Relaxed structures from a DFT study of a neutral Zn atom on Ga's site in H-covered GaN(0001)

They can include metastable forms and reference structures, such as a clean host or a free molecule. Learned potentials proposed many of the starting structures, and made any amorphous part.

A slab (B3F9Ga59H18N60Zn, net moment 1 μB), relaxed in r2SCAN+rVV10 with the first 45 atoms held:
150
Lattice="11.0051 0 0 -5.5026 9.5307 0 0 0 27.5" pbc="T T F"
F 0.544 0.077 6
F 2.546 1.078 6
F 7.915 2.021 6
F 6.047 3.254 6
F 8.049 4.255 6
F 2.412 5.198 6
F 0.545 6.431 6
F 2.546 7.432 6
F -3.091 8.375 6
B 1.834 0 6.457
B 7.337 3.177 6.457
B 1.834 6.354 6.457
H 7.337 0 6.987
H -0.917 1.588 6.987
H 4.586 1.588 6.987
H 1.834 3.177 6.987
H -0.917 4.765 6.987
H 4.585 4.765 6.987
H -3.668 6.354 6.987
H -0.917 7.942 6.987
H 4.585 7.942 6.987
N 1.834 0 7.997
N 7.337 0 7.997
N -0.917 1.588 7.997
N 4.586 1.588 7.997
N 1.834 3.177 7.997
N 7.337 3.177 7.997
N -0.917 4.765 7.997
N 4.585 4.765 7.997
N -3.668 6.354 7.997
N 1.834 6.354 7.997
N -0.917 7.942 7.997
N 4.585 7.942 7.997
Ga 3.668 0 8.635
Ga 9.171 0 8.635
Ga 0.917 1.588 8.635
Ga 6.42 1.588 8.635
Ga -1.834 3.177 8.635
Ga 3.668 3.177 8.635
Ga 0.917 4.765 8.635
Ga 6.42 4.765 8.635
Ga -1.834 6.354 8.635
Ga 3.668 6.354 8.635
Ga -4.585 7.942 8.635
Ga 0.917 7.942 8.635
N 3.675 0.001 10.577
N 9.172 0 10.57
N 0.913 1.594 10.579
N 6.415 1.583 10.578
N -1.828 3.177 10.576
N 3.669 3.177 10.571
N 0.914 4.76 10.579
N 6.415 4.77 10.578
N -1.833 6.354 10.57
N 3.675 6.354 10.577
N 0.913 7.947 10.577
N 6.416 7.938 10.577
Ga 1.835 0 11.214
Ga 7.335 -0.001 11.225
Ga -0.917 1.591 11.23
Ga 4.585 1.587 11.233
Ga 1.834 3.177 11.228
Ga 7.338 3.177 11.213
Ga -0.917 4.763 11.23
Ga 4.585 4.767 11.232
Ga 1.835 6.354 11.214
Ga 7.335 6.354 11.225
Ga -0.917 7.945 11.23
Ga 4.586 7.94 11.23
N 1.836 0 13.162
N 4.583 1.588 13.175
N 10.086 1.59 13.171
N 1.837 3.177 13.168
N 7.341 3.177 13.162
N -0.919 4.764 13.171
N 4.583 4.766 13.175
N -3.667 6.355 13.162
N 1.836 6.354 13.162
N -0.919 7.943 13.171
N 4.584 7.941 13.171
N 1.836 9.53 13.162
Ga 9.168 0 13.813
Ga 0.918 1.588 13.808
Ga 6.424 1.587 13.807
Ga 3.666 3.177 13.823
Ga 9.17 3.177 13.827
Ga 0.918 4.766 13.808
Ga 6.424 4.767 13.807
Ga -1.838 6.354 13.813
Ga 3.666 6.356 13.824
Ga -4.583 7.941 13.81
Ga 0.919 7.944 13.81
Ga -1.837 9.529 13.824
N 9.165 0.001 15.748
N 0.917 1.589 15.748
N 6.428 1.583 15.743
N 0.917 4.765 15.748
N 6.428 4.771 15.743
N -1.84 6.353 15.748
N -4.583 7.938 15.748
N 0.92 7.947 15.748
N -1.833 3.177 15.784
N 3.665 3.177 15.768
N 3.666 6.359 15.78
N -1.836 9.526 15.78
Ga 4.61 1.598 16.394
Ga 10.099 1.562 16.4
Ga 1.822 3.177 16.427
Ga 7.308 3.177 16.396
Ga -0.906 4.792 16.4
Ga 4.61 4.756 16.395
Ga -3.667 6.355 16.442
Ga 1.806 6.356 16.4
Ga -0.902 7.914 16.398
Ga 4.6 7.971 16.398
Ga -3.697 9.529 16.4
Ga 1.836 9.529 16.442
N 4.633 1.555 18.348
N 1.726 3.177 18.349
N 4.631 4.797 18.348
N 1.81 0 18.358
N 10.085 1.562 18.356
N 7.31 3.177 18.351
N -0.92 4.792 18.356
N -3.664 6.361 18.351
N 1.81 6.354 18.357
N -0.905 7.907 18.353
N 4.598 7.977 18.353
N 1.839 9.523 18.351
Ga 9.167 3.177 18.63
Ga 3.67 6.367 18.634
Ga -1.833 9.517 18.634
Zn 3.639 3.176 18.877
Ga 0.908 1.593 19.122
Ga 6.438 1.562 19.108
Ga 0.908 4.762 19.122
Ga 6.437 4.791 19.108
Ga -1.865 6.356 19.114
Ga 6.429 7.919 19.109
Ga 0.927 7.965 19.109
Ga 3.638 9.528 19.114
H 3.166 3.145 20.462
H 0.891 1.561 20.669
H 6.432 1.599 20.657
H 0.893 4.793 20.669
H 6.43 4.755 20.657
H -1.835 6.358 20.662
H 0.911 7.941 20.656
H 6.414 7.943 20.657
H 3.668 9.526 20.662

A slab (B3F9Ga59H18N60Zn, net moment 1 μB), relaxed in r2SCAN+rVV10 with the first 45 atoms held:
150
Lattice="11.0051 0 0 -5.5026 9.5307 0 0 0 27.5" pbc="T T F"
F 0.544 0.077 6
F 2.546 1.078 6
F 7.915 2.021 6
F 6.047 3.254 6
F 8.049 4.255 6
F 2.412 5.198 6
F 0.545 6.431 6
F 2.546 7.432 6
F -3.091 8.375 6
B 1.834 0 6.457
B 7.337 3.177 6.457
B 1.834 6.354 6.457
H 7.337 0 6.987
H -0.917 1.588 6.987
H 4.586 1.588 6.987
H 1.834 3.177 6.987
H -0.917 4.765 6.987
H 4.585 4.765 6.987
H -3.668 6.354 6.987
H -0.917 7.942 6.987
H 4.585 7.942 6.987
N 1.834 0 7.997
N 7.337 0 7.997
N -0.917 1.588 7.997
N 4.586 1.588 7.997
N 1.834 3.177 7.997
N 7.337 3.177 7.997
N -0.917 4.765 7.997
N 4.585 4.765 7.997
N -3.668 6.354 7.997
N 1.834 6.354 7.997
N -0.917 7.942 7.997
N 4.585 7.942 7.997
Ga 3.668 0 8.635
Ga 9.171 0 8.635
Ga 0.917 1.588 8.635
Ga 6.42 1.588 8.635
Ga -1.834 3.177 8.635
Ga 3.668 3.177 8.635
Ga 0.917 4.765 8.635
Ga 6.42 4.765 8.635
Ga -1.834 6.354 8.635
Ga 3.668 6.354 8.635
Ga -4.585 7.942 8.635
Ga 0.917 7.942 8.635
N 3.675 0 10.576
N 9.172 0 10.57
N 0.913 1.593 10.578
N 6.416 1.583 10.578
N -1.828 3.177 10.577
N 3.669 3.177 10.57
N 0.914 4.761 10.578
N 6.416 4.77 10.578
N -1.833 6.354 10.57
N 3.675 6.354 10.577
N 0.913 7.947 10.578
N 6.416 7.937 10.578
Ga 1.836 0 11.214
Ga 7.335 0 11.227
Ga -0.917 1.591 11.232
Ga 4.585 1.586 11.23
Ga 1.833 3.176 11.227
Ga 7.338 3.177 11.215
Ga -0.917 4.763 11.231
Ga 4.585 4.768 11.231
Ga 1.836 6.354 11.215
Ga 7.335 6.354 11.226
Ga -0.917 7.945 11.23
Ga 4.586 7.94 11.231
N 1.838 0 13.161
N 7.337 0 13.164
N -0.919 1.589 13.174
N 4.583 1.587 13.17
N 1.836 3.176 13.164
N 7.34 3.176 13.164
N -0.919 4.764 13.173
N 4.583 4.766 13.173
N -3.667 6.354 13.164
N 1.837 6.354 13.165
N -0.919 7.944 13.17
N 4.584 7.941 13.173
Ga 3.667 0 13.831
Ga 9.167 0 13.814
Ga 0.922 1.587 13.812
Ga 6.42 1.587 13.811
Ga 3.666 3.174 13.816
Ga 9.169 3.177 13.826
Ga 0.92 4.763 13.809
Ga 6.423 4.767 13.809
Ga -1.836 6.356 13.816
Ga 3.667 6.354 13.826
Ga -4.581 7.943 13.811
Ga 0.917 7.944 13.812
N 0.922 1.591 15.748
N 6.421 1.584 15.748
N 0.92 4.761 15.749
N 6.423 4.77 15.748
N -4.58 7.94 15.748
N 0.918 7.947 15.749
N 3.669 0.001 15.779
N 9.165 0 15.752
N -1.834 3.177 15.786
N 3.664 3.175 15.75
N -1.839 6.356 15.75
N 3.668 6.354 15.786
Ga 1.817 -0.001 16.425
Ga 7.333 0 16.439
Ga -0.899 1.562 16.396
Ga 4.595 1.605 16.425
Ga 1.836 3.174 16.439
Ga 7.305 3.175 16.396
Ga 4.601 4.738 16.395
Ga -0.903 4.794 16.397
Ga -3.667 6.356 16.438
Ga 1.802 6.356 16.397
Ga -0.909 7.927 16.425
Ga 4.604 7.968 16.396
N 4.624 1.656 18.35
N -3.665 6.359 18.349
N 7.328 0.001 18.35
N 10.091 1.566 18.355
N 1.839 3.171 18.35
N 7.316 3.187 18.354
N -0.9 4.778 18.354
N 4.605 4.753 18.354
N 1.814 6.345 18.355
N -0.882 7.877 18.35
N 4.59 7.963 18.354
N -3.741 9.529 18.35
Ga 9.17 3.175 18.635
Ga 3.668 6.352 18.635
Zn 3.673 0.004 18.713
Ga 0.933 1.596 19.119
Ga 6.42 1.571 19.119
Ga 3.654 3.17 19.118
Ga 0.93 4.737 19.116
Ga 6.435 4.791 19.117
Ga -1.851 6.359 19.118
Ga -4.57 7.93 19.119
Ga 0.916 7.958 19.12
Ga 3.638 9.528 19.115
H 0.894 1.612 20.665
H 6.454 1.598 20.665
H 3.659 3.213 20.664
H 0.915 4.766 20.661
H 6.419 4.764 20.662
H -1.845 6.32 20.664
H 0.949 7.934 20.666
H 6.397 7.916 20.665
H 3.669 9.528 20.661

A slab (B3F9Ga59H18N60Zn, net moment 1 μB), relaxed in r2SCAN+rVV10 with the first 45 atoms held:
150
Lattice="11.0051 0 0 -5.5026 9.5307 0 0 0 27.5" pbc="T T F"
F 0.544 0.077 6
F 2.546 1.078 6
F 7.915 2.021 6
F 6.047 3.254 6
F 8.049 4.255 6
F 2.412 5.198 6
F 0.545 6.431 6
F 2.546 7.432 6
F -3.091 8.375 6
B 1.834 0 6.457
B 7.337 3.177 6.457
B 1.834 6.354 6.457
H 7.337 0 6.987
H -0.917 1.588 6.987
H 4.586 1.588 6.987
H 1.834 3.177 6.987
H -0.917 4.765 6.987
H 4.585 4.765 6.987
H -3.668 6.354 6.987
H -0.917 7.942 6.987
H 4.585 7.942 6.987
N 1.834 0 7.997
N 7.337 0 7.997
N -0.917 1.588 7.997
N 4.586 1.588 7.997
N 1.834 3.177 7.997
N 7.337 3.177 7.997
N -0.917 4.765 7.997
N 4.585 4.765 7.997
N -3.668 6.354 7.997
N 1.834 6.354 7.997
N -0.917 7.942 7.997
N 4.585 7.942 7.997
Ga 3.668 0 8.635
Ga 9.171 0 8.635
Ga 0.917 1.588 8.635
Ga 6.42 1.588 8.635
Ga -1.834 3.177 8.635
Ga 3.668 3.177 8.635
Ga 0.917 4.765 8.635
Ga 6.42 4.765 8.635
Ga -1.834 6.354 8.635
Ga 3.668 6.354 8.635
Ga -4.585 7.942 8.635
Ga 0.917 7.942 8.635
N 3.675 0.001 10.576
N 9.172 0 10.57
N 0.912 1.593 10.578
N 6.416 1.584 10.578
N -1.827 3.177 10.577
N 3.669 3.177 10.57
N 0.914 4.761 10.578
N 6.416 4.771 10.577
N -1.833 6.354 10.57
N 3.675 6.354 10.577
N 0.914 7.946 10.578
N 6.416 7.937 10.579
Ga 1.836 0.001 11.215
Ga 7.335 0 11.226
Ga -0.917 1.591 11.232
Ga 4.586 1.586 11.235
Ga 1.833 3.176 11.226
Ga 7.338 3.177 11.214
Ga -0.917 4.763 11.231
Ga 4.585 4.768 11.23
Ga 1.836 6.354 11.216
Ga 7.335 6.354 11.226
Ga -0.917 7.946 11.231
Ga 4.585 7.94 11.232
N 1.836 0.001 13.161
N 4.584 1.587 13.173
N 10.085 1.59 13.176
N 1.834 3.176 13.161
N 7.34 3.179 13.161
N -0.918 4.763 13.174
N 4.585 4.768 13.17
N -3.667 6.354 13.165
N 1.838 6.352 13.167
N -0.917 7.943 13.17
N 4.583 7.941 13.174
N 1.836 9.528 13.161
Ga 3.668 0.002 13.843
Ga 9.165 0 13.817
Ga 0.921 1.589 13.811
Ga 6.421 1.587 13.823
Ga 3.666 3.176 13.828
Ga 9.166 3.177 13.829
Ga 0.921 4.761 13.812
Ga 6.421 4.765 13.809
Ga -1.836 6.356 13.814
Ga 3.668 6.351 13.829
Ga -4.582 7.943 13.809
Ga 0.919 7.944 13.811
N 6.472 1.584 15.736
N 3.639 3.219 15.739
N 6.423 4.77 15.749
N 6.416 7.933 15.748
N 0.921 1.593 15.751
N -1.83 3.18 15.789
N 0.917 4.764 15.753
N -1.84 6.346 15.751
N 3.669 6.359 15.789
N 0.92 7.947 15.751
N -1.86 9.486 15.772
N 3.668 9.529 15.756
Ga 7.329 0.01 16.447
Ga -0.901 1.566 16.399
Ga 1.847 3.175 16.448
Ga 7.301 3.171 16.402
Ga 4.599 4.731 16.402
Ga -0.901 4.791 16.401
Ga -3.668 6.354 16.439
Ga 1.806 6.356 16.399
Ga -0.909 7.925 16.396
Ga 4.601 7.968 16.401
Ga -3.687 9.529 16.396
Zn 4.603 1.618 16.45
N -3.666 6.358 18.349
N 1.814 0.001 18.351
N 7.337 0.004 18.359
N -0.903 1.57 18.358
N 1.838 3.179 18.359
N 7.315 3.184 18.358
N 4.603 4.75 18.358
N -0.903 4.79 18.357
N 1.812 6.357 18.358
N -0.906 7.926 18.351
N 4.6 7.966 18.357
N 4.605 1.623 18.483
Ga 3.681 0.022 18.643
Ga -1.834 3.18 18.634
Ga 3.671 6.355 18.634
Ga 9.147 0.001 19.119
Ga 0.936 1.606 19.115
Ga 0.931 4.745 19.12
Ga 6.434 4.79 19.115
Ga -1.857 6.362 19.112
Ga -4.567 7.926 19.113
Ga 0.923 7.967 19.115
Ga 6.443 1.575 19.159
Ga 3.645 3.191 19.16
H 0.919 1.581 20.661
H 6.574 1.614 20.702
H 3.614 3.325 20.703
H 0.902 4.778 20.665
H 6.424 4.772 20.662
H -1.834 6.357 20.658
H -4.583 7.944 20.659
H 0.91 7.94 20.661
H 3.687 9.523 20.664

A slab (B3F9Ga59H18N60Zn, net moment 1 μB), relaxed in r2SCAN+rVV10 with the first 45 atoms held:
150
Lattice="11.0051 0 0 -5.5026 9.5307 0 0 0 27.5" pbc="T T F"
F 0.544 0.077 6
F 2.546 1.078 6
F 7.915 2.021 6
F 6.047 3.254 6
F 8.049 4.255 6
F 2.412 5.198 6
F 0.545 6.431 6
F 2.546 7.432 6
F -3.091 8.375 6
B 1.834 0 6.457
B 7.337 3.177 6.457
B 1.834 6.354 6.457
H 7.337 0 6.987
H -0.917 1.588 6.987
H 4.586 1.588 6.987
H 1.834 3.177 6.987
H -0.917 4.765 6.987
H 4.585 4.765 6.987
H -3.668 6.354 6.987
H -0.917 7.942 6.987
H 4.585 7.942 6.987
N 1.834 0 7.997
N 7.337 0 7.997
N -0.917 1.588 7.997
N 4.586 1.588 7.997
N 1.834 3.177 7.997
N 7.337 3.177 7.997
N -0.917 4.765 7.997
N 4.585 4.765 7.997
N -3.668 6.354 7.997
N 1.834 6.354 7.997
N -0.917 7.942 7.997
N 4.585 7.942 7.997
Ga 3.668 0 8.635
Ga 9.171 0 8.635
Ga 0.917 1.588 8.635
Ga 6.42 1.588 8.635
Ga -1.834 3.177 8.635
Ga 3.668 3.177 8.635
Ga 0.917 4.765 8.635
Ga 6.42 4.765 8.635
Ga -1.834 6.354 8.635
Ga 3.668 6.354 8.635
Ga -4.585 7.942 8.635
Ga 0.917 7.942 8.635
N 3.675 0 10.577
N 9.172 0 10.57
N 0.914 1.594 10.579
N 6.416 1.584 10.578
N -1.828 3.177 10.577
N 3.668 3.177 10.571
N 0.914 4.76 10.579
N 6.415 4.77 10.578
N -1.833 6.354 10.57
N 3.675 6.354 10.577
N 0.913 7.947 10.578
N 6.416 7.938 10.578
Ga 1.836 0 11.214
Ga 7.335 0 11.224
Ga -0.917 1.591 11.231
Ga 4.585 1.586 11.231
Ga 1.833 3.177 11.233
Ga 7.338 3.177 11.214
Ga -0.917 4.763 11.231
Ga 4.585 4.768 11.231
Ga 1.836 6.353 11.214
Ga 7.335 6.354 11.224
Ga -0.917 7.945 11.23
Ga 4.586 7.94 11.23
N 7.338 0 13.16
N 4.584 1.586 13.172
N 10.084 1.59 13.172
N 1.836 3.177 13.173
N 7.339 3.177 13.163
N -0.921 4.764 13.172
N 4.584 4.768 13.172
N -3.667 6.354 13.16
N 1.838 6.356 13.163
N -0.919 7.943 13.172
N 4.584 7.941 13.172
N -3.664 9.529 13.163
Ga 3.667 0 13.825
Ga 9.166 0 13.812
Ga 0.918 1.586 13.819
Ga 6.423 1.586 13.807
Ga 3.669 3.177 13.824
Ga 9.169 3.177 13.824
Ga 0.918 4.768 13.819
Ga 6.423 4.768 13.807
Ga -1.839 6.354 13.812
Ga 3.667 6.354 13.825
Ga -4.582 7.939 13.807
Ga 0.92 7.945 13.807
N 0.89 1.54 15.749
N 6.435 1.579 15.746
N 0.89 4.813 15.748
N 6.435 4.774 15.746
N -1.849 6.362 15.748
N 6.421 7.925 15.745
N 0.919 7.96 15.745
N 3.653 9.523 15.748
N 3.723 3.177 15.753
N 9.169 3.177 15.787
N 3.669 6.355 15.787
N -1.833 9.529 15.787
Ga 7.337 0 16.436
Ga 4.609 1.614 16.381
Ga 10.1 1.556 16.381
Zn 1.833 3.177 16.359
Ga 7.306 3.177 16.387
Ga 4.609 4.74 16.381
Ga -0.905 4.797 16.38
Ga -3.668 6.354 16.436
Ga 1.801 6.36 16.381
Ga -0.901 7.915 16.386
Ga 4.602 7.969 16.386
Ga -3.702 9.524 16.381
N 4.608 1.604 18.349
N 10.092 1.562 18.349
N 4.608 4.749 18.349
N -0.913 4.792 18.348
N 1.81 6.364 18.349
N -0.904 7.92 18.349
N 4.599 7.964 18.35
N -3.692 9.519 18.349
N 7.337 0 18.351
N 7.312 3.177 18.35
N -3.668 6.354 18.351
N 1.836 3.176 18.457
Ga 9.17 3.177 18.614
Ga 3.67 6.355 18.615
Ga -1.832 9.529 18.615
Ga 0.909 1.572 19.074
Ga 6.442 1.566 19.108
Ga 3.689 3.177 19.075
Ga 0.909 4.781 19.073
Ga 6.442 4.788 19.108
Ga -1.864 6.361 19.107
Ga 6.429 7.912 19.108
Ga 0.926 7.972 19.108
Ga 3.639 9.523 19.107
H 0.914 1.58 20.629
H 3.683 3.176 20.63
H 0.914 4.772 20.628
H 6.421 1.597 20.656
H 6.421 4.756 20.656
H -1.825 6.357 20.655
H 0.91 7.937 20.656
H 6.413 7.947 20.656
H 3.677 9.527 20.655

A slab (B3F9Ga59H18N60Zn), relaxed in r2SCAN+rVV10 with the first 45 atoms held:
150
Lattice="11.0051 0 0 -5.5026 9.5307 0 0 0 27.5" pbc="T T F"
F 0.544 0.077 6
F 2.546 1.078 6
F 7.915 2.021 6
F 6.047 3.254 6
F 8.049 4.255 6
F 2.412 5.198 6
F 0.545 6.431 6
F 2.546 7.432 6
F -3.091 8.375 6
B 1.834 0 6.457
B 7.337 3.177 6.457
B 1.834 6.354 6.457
H 7.337 0 6.987
H -0.917 1.588 6.987
H 4.586 1.588 6.987
H 1.834 3.177 6.987
H -0.917 4.765 6.987
H 4.585 4.765 6.987
H -3.668 6.354 6.987
H -0.917 7.942 6.987
H 4.585 7.942 6.987
N 1.834 0 7.997
N 7.337 0 7.997
N -0.917 1.588 7.997
N 4.586 1.588 7.997
N 1.834 3.177 7.997
N 7.337 3.177 7.997
N -0.917 4.765 7.997
N 4.585 4.765 7.997
N -3.668 6.354 7.997
N 1.834 6.354 7.997
N -0.917 7.942 7.997
N 4.585 7.942 7.997
Ga 3.668 0 8.635
Ga 9.171 0 8.635
Ga 0.917 1.588 8.635
Ga 6.42 1.588 8.635
Ga -1.834 3.177 8.635
Ga 3.668 3.177 8.635
Ga 0.917 4.765 8.635
Ga 6.42 4.765 8.635
Ga -1.834 6.354 8.635
Ga 3.668 6.354 8.635
Ga -4.585 7.942 8.635
Ga 0.917 7.942 8.635
N 3.673 -0.001 10.574
N 9.174 0 10.572
N 0.913 1.591 10.575
N 6.421 1.585 10.574
N -1.825 3.178 10.58
N 3.67 3.178 10.569
N 0.912 4.765 10.574
N 6.42 4.77 10.575
N -1.834 6.355 10.572
N 3.673 6.358 10.574
N 0.912 7.949 10.581
N 6.416 7.938 10.581
Ga 1.837 0.003 11.216
Ga 7.336 0.003 11.229
Ga -0.913 1.592 11.234
Ga 4.588 1.587 11.243
Ga 1.832 3.18 11.238
Ga 7.338 3.177 11.215
Ga -0.914 4.765 11.234
Ga 4.585 4.768 11.238
Ga 1.836 6.354 11.215
Ga 7.335 6.352 11.228
Ga -0.919 7.948 11.234
Ga 4.585 7.939 11.233
N 1.777 3.181 13.146
N 1.838 0 13.168
N 4.617 1.538 13.154
N 10.082 1.584 13.178
N 7.339 3.174 13.168
N -0.931 4.769 13.178
N 4.612 4.816 13.153
N -3.664 6.357 13.169
N 1.835 6.352 13.168
N -0.922 7.937 13.178
N 4.585 7.945 13.178
N 1.847 9.522 13.169
Ga 3.673 0.011 13.827
Ga 0.927 1.6 13.811
Ga 6.411 1.578 13.809
Zn 3.661 3.169 13.83
Ga 9.167 3.174 13.826
Ga 0.918 4.75 13.81
Ga 6.41 4.76 13.81
Ga 3.668 6.34 13.827
Ga -1.84 6.351 13.819
Ga -4.583 7.94 13.811
Ga 0.918 7.94 13.809
Ga 3.665 9.527 13.819
N 3.67 0.001 15.792
N 9.168 0.001 15.758
N 0.921 1.596 15.755
N 6.424 1.583 15.754
N -1.834 3.178 15.79
N 3.662 3.177 15.822
N 0.918 4.763 15.755
N 6.422 4.771 15.754
N -1.841 6.355 15.758
N 3.669 6.355 15.792
N -4.581 7.941 15.753
N 0.921 7.947 15.752
Ga 1.809 0.006 16.4
Ga 7.337 0.004 16.444
Ga -0.898 1.567 16.4
Ga 4.599 1.628 16.406
Ga 7.306 3.178 16.398
Ga 4.597 4.733 16.407
Ga -0.9 4.793 16.401
Ga -3.67 6.355 16.445
Ga 1.807 6.354 16.399
Ga -0.901 7.922 16.399
Ga 4.602 7.968 16.4
Ga 1.847 3.183 16.452
N 1.81 0.002 18.36
N 7.338 -0.001 18.356
N -0.905 1.568 18.36
N 4.604 1.604 18.378
N 1.825 3.18 18.372
N 7.311 3.178 18.358
N -0.907 4.787 18.361
N 4.603 4.753 18.376
N -3.669 6.356 18.355
N 1.81 6.355 18.36
N -0.904 7.92 18.358
N 4.599 7.966 18.358
Ga 9.169 3.176 18.634
Ga 3.668 6.355 18.639
Ga -1.833 9.529 18.639
Ga 0.926 1.607 19.125
Ga 6.434 1.564 19.124
Ga 3.642 3.174 19.12
Ga 0.925 4.745 19.125
Ga 6.435 4.786 19.125
Ga -1.86 6.353 19.116
Ga 6.431 7.92 19.117
Ga 0.928 7.962 19.117
Ga 3.643 9.529 19.116
H 0.905 1.569 20.671
H 6.449 1.596 20.671
H 3.671 3.179 20.668
H 0.903 4.791 20.671
H 6.446 4.759 20.671
H -1.833 6.359 20.663
H -4.588 7.945 20.663
H 0.913 7.943 20.664
H 3.673 9.528 20.663

A slab (B3F9Ga59H18N60Zn), relaxed in r2SCAN+rVV10 with the first 45 atoms held:
150
Lattice="11.0051 0 0 -5.5026 9.5307 0 0 0 27.5" pbc="T T F"
F 0.544 0.077 6
F 2.546 1.078 6
F 7.915 2.021 6
F 6.047 3.254 6
F 8.049 4.255 6
F 2.412 5.198 6
F 0.545 6.431 6
F 2.546 7.432 6
F -3.091 8.375 6
B 1.834 0 6.457
B 7.337 3.177 6.457
B 1.834 6.354 6.457
H 7.337 0 6.987
H -0.917 1.588 6.987
H 4.586 1.588 6.987
H 1.834 3.177 6.987
H -0.917 4.765 6.987
H 4.585 4.765 6.987
H -3.668 6.354 6.987
H -0.917 7.942 6.987
H 4.585 7.942 6.987
N 1.834 0 7.997
N 7.337 0 7.997
N -0.917 1.588 7.997
N 4.586 1.588 7.997
N 1.834 3.177 7.997
N 7.337 3.177 7.997
N -0.917 4.765 7.997
N 4.585 4.765 7.997
N -3.668 6.354 7.997
N 1.834 6.354 7.997
N -0.917 7.942 7.997
N 4.585 7.942 7.997
Ga 3.668 0 8.635
Ga 9.171 0 8.635
Ga 0.917 1.588 8.635
Ga 6.42 1.588 8.635
Ga -1.834 3.177 8.635
Ga 3.668 3.177 8.635
Ga 0.917 4.765 8.635
Ga 6.42 4.765 8.635
Ga -1.834 6.354 8.635
Ga 3.668 6.354 8.635
Ga -4.585 7.942 8.635
Ga 0.917 7.942 8.635
N 3.675 0.001 10.576
N 9.174 0.001 10.572
N 0.912 1.598 10.574
N 6.42 1.584 10.575
N -1.828 3.179 10.578
N 3.668 3.18 10.567
N 0.913 4.763 10.58
N 6.416 4.77 10.58
N -1.835 6.353 10.567
N 3.676 6.355 10.578
N 0.917 7.948 10.574
N 6.416 7.936 10.575
Ga 1.836 0.003 11.229
Ga 7.335 0 11.226
Ga -0.915 1.593 11.233
Ga 4.585 1.586 11.241
Ga 1.833 3.177 11.226
Ga 7.337 3.176 11.216
Ga -0.918 4.767 11.233
Ga 4.585 4.767 11.233
Ga -3.668 6.356 11.227
Ga 1.836 6.357 11.217
Ga -0.915 7.947 11.246
Ga 4.589 7.941 11.233
N 1.782 0.004 13.148
N 4.611 1.634 13.155
N 10.073 1.594 13.177
N 1.833 3.175 13.167
N 7.342 3.18 13.168
N -0.922 4.757 13.177
N 4.585 4.771 13.177
N 1.848 6.345 13.168
N -3.667 6.354 13.167
N -0.888 7.897 13.158
N 4.579 7.935 13.177
N 1.836 9.527 13.167
Ga 0.918 1.576 13.807
Ga 6.41 1.581 13.809
Ga 3.666 3.164 13.813
Ga 9.166 3.174 13.831
Ga 0.918 4.76 13.809
Ga 6.422 4.765 13.81
Ga 3.666 6.349 13.831
Ga -1.832 6.363 13.814
Ga 0.909 7.935 13.807
Ga -4.577 7.95 13.809
Ga 3.663 9.527 13.814
Zn -1.84 9.524 13.858
N 9.166 0 15.754
N 0.917 1.595 15.751
N 6.425 1.586 15.752
N -1.835 3.178 15.791
N 3.664 3.179 15.755
N 0.921 4.761 15.751
N 6.424 4.772 15.751
N -1.838 6.353 15.755
N 3.67 6.354 15.791
N -4.583 7.939 15.752
N 0.925 7.945 15.752
N 3.669 0 15.893
Ga 1.807 0.005 16.405
Ga 7.335 0.001 16.443
Ga -0.901 1.565 16.4
Ga 4.602 1.616 16.406
Ga 1.836 3.176 16.443
Ga 7.307 3.179 16.401
Ga 4.602 4.741 16.4
Ga -0.9 4.794 16.4
Ga -3.665 6.36 16.444
Ga 1.806 6.356 16.4
Ga -0.898 7.921 16.404
Ga 4.603 7.97 16.4
N 1.795 0.001 18.373
N 7.335 0 18.355
N 4.606 1.622 18.372
N 10.099 1.567 18.358
N 1.835 3.176 18.355
N 7.313 3.179 18.358
N 4.6 4.745 18.358
N -0.904 4.785 18.358
N -3.667 6.357 18.355
N 1.811 6.352 18.358
N -0.896 7.909 18.373
N 4.597 7.963 18.358
Ga 9.17 3.175 18.634
Ga 3.668 6.352 18.633
Ga -1.835 9.528 18.584
Ga 0.926 1.607 19.125
Ga 6.431 1.566 19.124
Ga 3.644 3.175 19.124
Ga 0.929 4.74 19.117
Ga 6.432 4.787 19.117
Ga -1.858 6.35 19.124
Ga 6.429 7.92 19.124
Ga 0.929 7.96 19.125
Ga 3.641 9.528 19.116
H 9.177 -0.001 20.662
H 0.899 1.611 20.672
H 6.446 1.594 20.671
H 3.66 3.202 20.67
H 0.914 4.77 20.663
H 6.418 4.762 20.663
H -1.841 6.329 20.67
H 0.947 7.937 20.672
H 6.402 7.924 20.671
